Relaxed structures from a DFT study of Sb on Ag's site at the top of the slip by 1/6[11-2] on (111) in Ag (Fm-3m)

They can include metastable forms and reference structures, such as a clean host or a free molecule. Learned potentials proposed many of the starting structures, and made any amorphous part.

A guest at one site (Ag107Sb), relaxed in r2SCAN with the slip held:
108
Lattice="8.7081 -5.0276 0 0 10.0552 0 0.7547 0.4357 21.4072" pbc="T T T"
Ag 5.806 -1.676 1.139
Ag 8.707 -1.675 1.134
Ag 1.453 0.839 1.127
Ag 4.355 0.838 1.132
Ag 7.256 0.837 1.141
Ag 2.903 3.353 1.132
Ag 5.805 3.351 1.139
Ag 8.708 3.351 1.133
Ag 1.451 5.866 1.139
Ag 4.353 5.865 1.141
Ag 7.256 5.866 1.133
Ag 2.903 8.378 1.134
Ag 8.708 -3.352 3.492
Ag 4.359 -0.842 3.498
Ag 7.259 -0.837 3.503
Ag 2.905 1.677 3.49
Ag 5.804 1.672 3.501
Ag 8.706 1.676 3.502
Ag 1.451 4.196 3.498
Ag 4.351 4.191 3.501
Ag 7.252 4.187 3.496
Ag 2.905 6.705 3.503
Ag 5.805 6.702 3.502
Ag 1.451 9.218 3.492
Ag 2.927 -0.01 5.835
Ag 1.455 2.54 5.835
Ag 8.686 5.015 5.838
Ag 7.25 -2.51 5.867
Ag 5.811 -0.004 5.872
Ag 8.707 0.003 5.876
Ag 4.362 2.519 5.862
Ag 7.252 2.507 5.868
Ag 2.902 5.035 5.872
Ag 5.797 5.026 5.868
Ag 1.452 7.534 5.867
Ag 4.356 7.539 5.876
Ag 5.801 3.349 8.25
Ag 5.811 -1.675 8.256
Ag 8.694 -1.642 8.261
Sb 1.444 0.834 8.272
Ag 4.409 0.845 8.254
Ag 7.263 0.831 8.255
Ag 8.668 3.308 8.253
Ag 2.936 3.396 8.254
Ag 1.455 5.87 8.256
Ag 4.352 5.875 8.255
Ag 7.199 5.853 8.253
Ag 2.925 8.35 8.261
Ag 6.552 -2.916 10.706
Ag 5.115 -0.401 10.71
Ag 8.011 -0.402 10.712
Ag 3.685 2.127 10.729
Ag 6.561 2.109 10.694
Ag 2.21 4.63 10.71
Ag 5.107 4.628 10.694
Ag 7.988 4.612 10.73
Ag 0.751 7.133 10.706
Ag 3.657 7.139 10.712
Ag 2.216 -0.42 10.761
Ag 0.744 2.13 10.761
Ag 5.106 -2.074 13.08
Ag 8.004 -2.077 13.084
Ag 0.75 0.433 13.094
Ag 3.659 0.438 13.089
Ag 6.562 0.44 13.078
Ag 2.208 2.95 13.089
Ag 8.012 2.945 13.077
Ag 5.116 2.954 13.084
Ag 0.757 5.459 13.08
Ag 3.662 5.463 13.078
Ag 6.556 5.466 13.077
Ag 2.204 7.97 13.084
Ag 8.009 -3.754 15.449
Ag 3.657 -1.241 15.448
Ag 6.56 -1.238 15.443
Ag 5.11 1.273 15.446
Ag 8.013 1.273 15.441
Ag 0.754 3.788 15.448
Ag 3.658 3.788 15.446
Ag 6.562 3.788 15.444
Ag 2.208 6.3 15.443
Ag 5.109 6.303 15.441
Ag 0.753 8.813 15.449
Ag 2.205 1.273 15.452
Ag 6.558 -2.917 17.812
Ag 2.206 -0.405 17.815
Ag 5.112 -0.403 17.811
Ag 8.011 -0.399 17.809
Ag 0.752 2.113 17.815
Ag 3.659 2.112 17.812
Ag 6.562 2.11 17.809
Ag 2.207 4.629 17.811
Ag 5.108 4.628 17.809
Ag 8.009 4.624 17.815
Ag 0.753 7.137 17.812
Ag 3.66 7.137 17.809
Ag 5.108 -2.081 20.179
Ag 8.009 -2.075 20.177
Ag 0.754 0.435 20.176
Ag 3.661 0.434 20.172
Ag 6.563 0.436 20.178
Ag 8.01 2.946 20.179
Ag 2.207 2.953 20.172
Ag 5.111 2.951 20.175
Ag 0.751 5.464 20.179
Ag 3.659 5.466 20.178
Ag 6.557 5.464 20.179
Ag 2.207 7.974 20.177

A guest at one site (Ag107Sb), relaxed in r2SCAN with the slip held:
108
Lattice="8.7081 -5.0276 0 0 10.0552 0 0.7547 0.4357 21.4072" pbc="T T T"
Ag 5.808 -1.675 1.133
Ag 8.708 -1.679 1.131
Ag 1.445 0.834 1.124
Ag 4.355 0.837 1.118
Ag 7.263 0.834 1.126
Ag 8.708 3.348 1.133
Ag 2.903 3.353 1.118
Ag 5.807 3.353 1.119
Ag 1.453 5.867 1.133
Ag 4.353 5.873 1.126
Ag 7.254 5.867 1.133
Ag 2.9 8.38 1.131
Ag 8.704 -3.353 3.502
Ag 4.355 -0.848 3.493
Ag 7.26 -0.843 3.504
Ag 2.879 1.662 3.459
Ag 5.83 1.662 3.46
Ag 8.713 1.674 3.504
Ag 1.443 4.195 3.493
Ag 4.355 4.218 3.46
Ag 7.264 4.194 3.493
Ag 2.9 6.709 3.504
Ag 5.806 6.708 3.504
Ag 1.448 9.214 3.502
Ag 7.256 -2.514 5.883
Ag 2.881 -0.041 5.883
Ag 5.829 -0.039 5.885
Ag 8.708 0 5.885
Ag 1.405 2.515 5.883
Sb 4.355 2.514 5.89
Ag 7.302 2.513 5.886
Ag 8.708 5.027 5.88
Ag 2.881 5.067 5.885
Ag 5.827 5.067 5.886
Ag 1.451 7.541 5.883
Ag 4.354 7.541 5.885
Ag 5.808 -1.678 8.267
Ag 8.702 -1.672 8.265
Ag 1.438 0.83 8.271
Ag 4.349 0.808 8.314
Ag 7.266 0.835 8.28
Ag 2.874 3.362 8.314
Ag 5.833 3.368 8.317
Ag 8.715 3.353 8.263
Ag 1.451 5.869 8.267
Ag 4.356 5.875 8.28
Ag 7.261 5.871 8.263
Ag 2.903 8.372 8.265
Ag 6.563 -2.918 10.705
Ag 2.209 -0.401 10.699
Ag 5.113 -0.411 10.718
Ag 8.013 -0.404 10.713
Ag 0.757 2.113 10.699
Ag 3.66 2.113 10.723
Ag 6.559 2.104 10.723
Ag 2.201 4.634 10.718
Ag 5.102 4.628 10.723
Ag 8.008 4.623 10.7
Ag 0.755 7.143 10.705
Ag 3.656 7.142 10.713
Ag 5.112 -2.08 13.075
Ag 8.013 -2.079 13.07
Ag 0.754 0.436 13.066
Ag 3.655 0.434 13.077
Ag 6.561 0.434 13.08
Ag 2.203 2.948 13.077
Ag 5.107 2.949 13.084
Ag 8.012 2.951 13.075
Ag 0.755 5.467 13.075
Ag 3.657 5.465 13.08
Ag 6.561 5.464 13.075
Ag 2.206 7.979 13.07
Ag 8.011 -3.752 15.437
Ag 3.655 -1.242 15.441
Ag 6.564 -1.243 15.439
Ag 2.203 1.272 15.442
Ag 5.109 1.27 15.444
Ag 8.015 1.273 15.441
Ag 0.752 3.787 15.441
Ag 3.654 3.789 15.444
Ag 6.561 3.788 15.441
Ag 2.206 6.306 15.439
Ag 5.11 6.304 15.441
Ag 0.757 8.814 15.437
Ag 6.562 -2.914 17.807
Ag 2.204 -0.405 17.808
Ag 5.109 -0.405 17.805
Ag 8.012 -0.405 17.808
Ag 0.751 2.112 17.808
Ag 3.656 2.111 17.805
Ag 6.564 2.11 17.802
Ag 2.204 4.627 17.805
Ag 5.11 4.629 17.802
Ag 8.013 4.626 17.804
Ag 0.758 7.14 17.807
Ag 3.655 7.141 17.808
Ag 5.109 -2.077 20.175
Ag 8.01 -2.079 20.177
Ag 0.753 0.435 20.175
Ag 3.657 0.434 20.168
Ag 6.561 0.434 20.169
Ag 8.013 2.949 20.169
Ag 2.205 2.95 20.168
Ag 5.11 2.95 20.162
Ag 0.756 5.463 20.175
Ag 3.656 5.465 20.169
Ag 6.561 5.465 20.169
Ag 2.205 7.976 20.177

A guest at one site (Ag107Sb), relaxed in r2SCAN with the slip held:
108
Lattice="8.7081 -5.0276 0 0 10.0552 0 0.7547 0.4357 21.4072" pbc="T T T"
Ag 5.808 -1.68 1.133
Ag 8.699 -1.67 1.123
Ag 1.427 0.824 1.09
Ag 4.379 0.824 1.091
Ag 7.261 0.836 1.133
Ag 8.705 3.349 1.132
Ag 2.903 3.38 1.091
Ag 5.814 3.357 1.123
Ag 1.449 5.87 1.133
Ag 4.355 5.87 1.133
Ag 7.253 5.865 1.132
Ag 2.903 8.369 1.123
Ag 8.662 -3.351 3.513
Ag 4.377 -0.877 3.514
Ag 7.257 -0.838 3.514
Sb 2.902 1.676 3.515
Ag 5.851 1.675 3.515
Ag 8.708 1.676 3.514
Ag 1.429 4.229 3.514
Ag 4.377 4.23 3.515
Ag 7.257 4.19 3.514
Ag 2.903 6.703 3.514
Ag 5.806 6.703 3.514
Ag 1.429 9.177 3.513
Ag 7.252 -2.512 5.895
Ag 2.902 -0.028 5.937
Ag 5.814 -0.006 5.905
Ag 8.705 0.005 5.895
Ag 1.427 2.528 5.937
Ag 4.378 2.528 5.939
Ag 7.261 2.515 5.896
Ag 2.902 5.038 5.905
Ag 5.808 5.031 5.896
Ag 8.699 5.022 5.905
Ag 1.45 7.537 5.895
Ag 4.357 7.537 5.895
Ag 5.804 -1.678 8.267
Ag 8.702 -1.673 8.272
Ag 1.449 0.837 8.278
Ag 4.355 0.837 8.28
Ag 7.258 0.84 8.269
Ag 8.71 3.349 8.266
Ag 2.902 3.353 8.28
Ag 5.812 3.355 8.275
Ag 1.449 5.865 8.267
Ag 4.357 5.866 8.269
Ag 7.255 5.868 8.266
Ag 2.903 8.373 8.272
Ag 6.561 -2.915 10.699
Ag 2.205 -0.404 10.706
Ag 5.11 -0.403 10.705
Ag 8.012 -0.401 10.702
Ag 0.753 2.111 10.706
Ag 3.656 2.111 10.71
Ag 6.56 2.111 10.705
Ag 2.206 4.627 10.705
Ag 5.108 4.626 10.705
Ag 8.012 4.626 10.699
Ag 0.755 7.139 10.699
Ag 3.659 7.139 10.702
Ag 5.112 -2.08 13.068
Ag 8.009 -2.079 13.07
Ag 0.753 0.434 13.072
Ag 3.658 0.433 13.072
Ag 6.563 0.435 13.069
Ag 5.109 2.95 13.07
Ag 8.013 2.948 13.067
Ag 2.204 2.951 13.072
Ag 0.755 5.467 13.068
Ag 3.658 5.466 13.069
Ag 6.56 5.466 13.067
Ag 2.204 7.975 13.07
Ag 8.008 -3.753 15.436
Ag 3.658 -1.243 15.434
Ag 6.56 -1.243 15.437
Ag 2.205 1.273 15.434
Ag 5.112 1.273 15.432
Ag 8.014 1.274 15.435
Ag 0.753 3.789 15.434
Ag 3.658 3.791 15.432
Ag 6.561 3.788 15.433
Ag 2.204 6.303 15.437
Ag 5.11 6.303 15.435
Ag 0.754 8.812 15.436
Ag 6.559 -2.916 17.805
Ag 2.206 -0.404 17.798
Ag 5.109 -0.404 17.799
Ag 8.012 -0.403 17.804
Ag 0.754 2.112 17.798
Ag 3.659 2.112 17.793
Ag 6.562 2.112 17.799
Ag 2.205 4.627 17.799
Ag 5.11 4.627 17.799
Ag 8.011 4.625 17.804
Ag 0.754 7.138 17.805
Ag 3.657 7.14 17.804
Ag 5.111 -2.078 20.169
Ag 8.01 -2.08 20.167
Ag 0.75 0.433 20.162
Ag 3.658 0.435 20.156
Ag 6.565 0.432 20.164
Ag 8.012 2.947 20.169
Ag 2.206 2.951 20.156
Ag 5.111 2.951 20.157
Ag 0.756 5.465 20.169
Ag 3.657 5.469 20.164
Ag 6.558 5.465 20.169
Ag 2.203 7.977 20.167

A guest at one site (Ag107Sb), relaxed in r2SCAN with the slip held:
108
Lattice="8.7081 -5.0276 0 0 10.0552 0 0.7547 0.4357 21.4072" pbc="T T T"
Ag 5.805 -1.676 1.143
Ag 8.685 -1.636 1.143
Sb 1.452 0.838 1.143
Ag 4.4 0.837 1.144
Ag 7.257 0.838 1.143
Ag 8.686 3.312 1.142
Ag 2.925 3.392 1.144
Ag 5.805 3.352 1.143
Ag 1.451 5.866 1.143
Ag 4.354 5.865 1.143
Ag 7.211 5.866 1.142
Ag 2.925 8.34 1.143
Ag 4.363 -0.844 3.535
Ag 7.254 -0.833 3.524
Ag 5.81 1.677 3.525
Ag 8.707 1.671 3.524
Ag 1.451 4.2 3.535
Ag 4.357 4.193 3.525
Ag 7.248 4.185 3.534
Ag 2.905 6.699 3.524
Ag 5.801 6.705 3.524
Ag 8.684 -3.338 3.566
Ag 2.927 1.69 3.567
Ag 1.451 9.189 3.566
Ag 7.252 -2.51 5.901
Ag 2.903 -0.001 5.909
Ag 5.807 0.002 5.897
Ag 8.706 0 5.895
Ag 1.451 2.515 5.909
Ag 4.359 2.517 5.903
Ag 7.258 2.512 5.896
Ag 2.905 5.028 5.897
Ag 5.805 5.03 5.896
Ag 8.706 5.026 5.907
Ag 1.452 7.536 5.901
Ag 4.353 7.54 5.895
Ag 5.805 -1.676 8.26
Ag 8.707 -1.674 8.267
Ag 1.45 0.837 8.272
Ag 4.355 0.837 8.265
Ag 7.258 0.838 8.26
Ag 2.903 3.353 8.265
Ag 5.807 3.352 8.262
Ag 8.707 3.35 8.266
Ag 1.451 5.865 8.26
Ag 4.355 5.866 8.26
Ag 7.255 5.865 8.266
Ag 2.904 8.378 8.267
Ag 6.557 -2.917 10.697
Ag 2.207 -0.405 10.702
Ag 5.112 -0.403 10.697
Ag 8.011 -0.399 10.697
Ag 0.752 2.114 10.702
Ag 3.658 2.112 10.698
Ag 6.562 2.11 10.696
Ag 2.207 4.628 10.697
Ag 5.108 4.628 10.696
Ag 8.009 4.624 10.701
Ag 0.753 7.137 10.697
Ag 3.66 7.137 10.697
Ag 5.109 -2.081 13.065
Ag 8.009 -2.076 13.064
Ag 0.753 0.435 13.064
Ag 3.661 0.435 13.061
Ag 6.563 0.436 13.065
Ag 8.01 2.946 13.066
Ag 2.207 2.953 13.061
Ag 5.11 2.95 13.063
Ag 0.752 5.465 13.065
Ag 3.659 5.465 13.065
Ag 6.557 5.464 13.066
Ag 2.206 7.974 13.064
Ag 8.01 -3.753 15.427
Ag 3.658 -1.242 15.428
Ag 6.56 -1.241 15.433
Ag 2.207 1.274 15.422
Ag 5.111 1.274 15.428
Ag 8.011 1.273 15.434
Ag 0.754 3.789 15.428
Ag 3.658 3.789 15.428
Ag 6.559 3.787 15.433
Ag 2.206 6.302 15.433
Ag 5.108 6.301 15.434
Ag 0.755 8.814 15.427
Ag 6.559 -2.918 17.796
Ag 2.207 -0.403 17.785
Ag 5.114 -0.405 17.793
Ag 8.012 -0.4 17.798
Ag 0.754 2.113 17.785
Ag 3.659 2.113 17.786
Ag 6.561 2.109 17.798
Ag 2.206 4.631 17.793
Ag 5.107 4.627 17.798
Ag 8.006 4.622 17.791
Ag 0.752 7.139 17.796
Ag 3.659 7.139 17.798
Ag 0.731 0.422 20.127
Ag 3.682 0.422 20.127
Ag 2.207 2.978 20.127
Ag 5.111 -2.083 20.169
Ag 8.003 -2.073 20.159
Ag 6.564 0.434 20.17
Ag 8.008 2.946 20.168
Ag 5.118 2.955 20.16
Ag 0.752 5.468 20.169
Ag 3.658 5.468 20.17
Ag 6.556 5.462 20.168
Ag 2.206 7.967 20.159

A guest at one site (Ag107Sb), relaxed in r2SCAN with the slip held:
108
Lattice="8.7081 -5.0276 0 0 10.0552 0 0.7547 0.4357 21.4072" pbc="T T T"
Ag 5.803 -1.671 1.153
Ag 8.708 -1.665 1.163
Ag 4.358 0.839 1.154
Ag 7.256 0.833 1.153
Ag 1.475 0.852 1.196
Ag 5.797 3.347 1.163
Ag 8.708 3.324 1.195
Ag 2.906 3.355 1.154
Ag 1.454 5.861 1.153
Ag 4.35 5.867 1.153
Ag 7.232 5.879 1.195
Ag 2.912 8.374 1.163
Ag 8.707 -3.351 3.538
Ag 4.355 -0.836 3.526
Ag 7.255 -0.838 3.525
Ag 2.908 1.679 3.532
Ag 5.807 1.674 3.525
Ag 8.708 1.67 3.53
Ag 1.454 4.19 3.526
Ag 4.353 4.192 3.525
Ag 7.255 4.189 3.537
Ag 2.902 6.702 3.525
Ag 5.801 6.707 3.53
Ag 1.452 9.216 3.538
Ag 7.256 -2.512 5.894
Ag 2.904 -0.001 5.895
Ag 5.807 0 5.889
Ag 8.708 0 5.889
Ag 1.451 2.515 5.895
Ag 4.355 2.514 5.889
Ag 7.256 2.512 5.895
Ag 2.904 5.028 5.889
Ag 5.804 5.028 5.895
Ag 8.707 5.027 5.9
Ag 1.452 7.54 5.894
Ag 4.354 7.542 5.889
Ag 5.805 -1.673 8.257
Ag 8.707 -1.673 8.258
Ag 1.453 0.839 8.259
Ag 4.357 0.837 8.257
Ag 7.254 0.836 8.259
Ag 8.707 3.349 8.262
Ag 2.904 3.355 8.257
Ag 5.804 3.351 8.261
Ag 1.454 5.864 8.257
Ag 4.351 5.865 8.259
Ag 7.254 5.867 8.262
Ag 2.905 8.377 8.258
Ag 6.558 -2.914 10.693
Ag 2.209 -0.403 10.689
Ag 5.112 -0.401 10.693
Ag 8.009 -0.401 10.694
Ag 0.755 2.115 10.689
Ag 3.658 2.112 10.691
Ag 6.559 2.108 10.694
Ag 2.208 4.628 10.693
Ag 5.105 4.626 10.694
Ag 8.01 4.624 10.693
Ag 0.756 7.136 10.693
Ag 3.657 7.136 10.694
Ag 5.109 -2.078 13.062
Ag 8.011 -2.077 13.057
Ag 0.756 0.436 13.051
Ag 3.659 0.436 13.057
Ag 6.559 0.435 13.063
Ag 5.108 2.949 13.062
Ag 8.012 2.948 13.057
Ag 2.207 2.951 13.057
Ag 0.755 5.464 13.062
Ag 3.656 5.463 13.063
Ag 6.559 5.464 13.057
Ag 2.207 7.976 13.057
Ag 8.011 -3.753 15.414
Ag 3.662 -1.243 15.422
Ag 6.561 -1.238 15.427
Ag 2.208 1.275 15.415
Ag 5.11 1.271 15.427
Ag 8.009 1.274 15.425
Ag 0.754 3.793 15.422
Ag 3.656 3.789 15.427
Ag 6.555 3.785 15.419
Ag 2.208 6.301 15.427
Ag 5.108 6.299 15.425
Ag 0.755 8.814 15.414
Ag 6.551 -2.91 17.788
Ag 2.231 -0.416 17.756
Ag 5.113 -0.404 17.799
Ag 8.009 -0.398 17.798
Ag 0.755 2.14 17.756
Ag 3.666 2.117 17.789
Ag 6.557 2.108 17.798
Ag 2.207 4.63 17.799
Ag 5.105 4.624 17.798
Ag 7.987 4.612 17.756
Ag 0.755 7.129 17.788
Ag 3.66 7.135 17.798
Ag 5.109 -2.078 20.18
Ag 7.989 -2.039 20.18
Sb 0.755 0.436 20.18
Ag 3.703 0.435 20.181
Ag 6.56 0.436 20.18
Ag 5.109 2.95 20.18
Ag 7.989 2.91 20.178
Ag 2.229 2.99 20.181
Ag 0.755 5.463 20.18
Ag 3.657 5.463 20.18
Ag 6.514 5.464 20.178
Ag 2.229 7.938 20.18
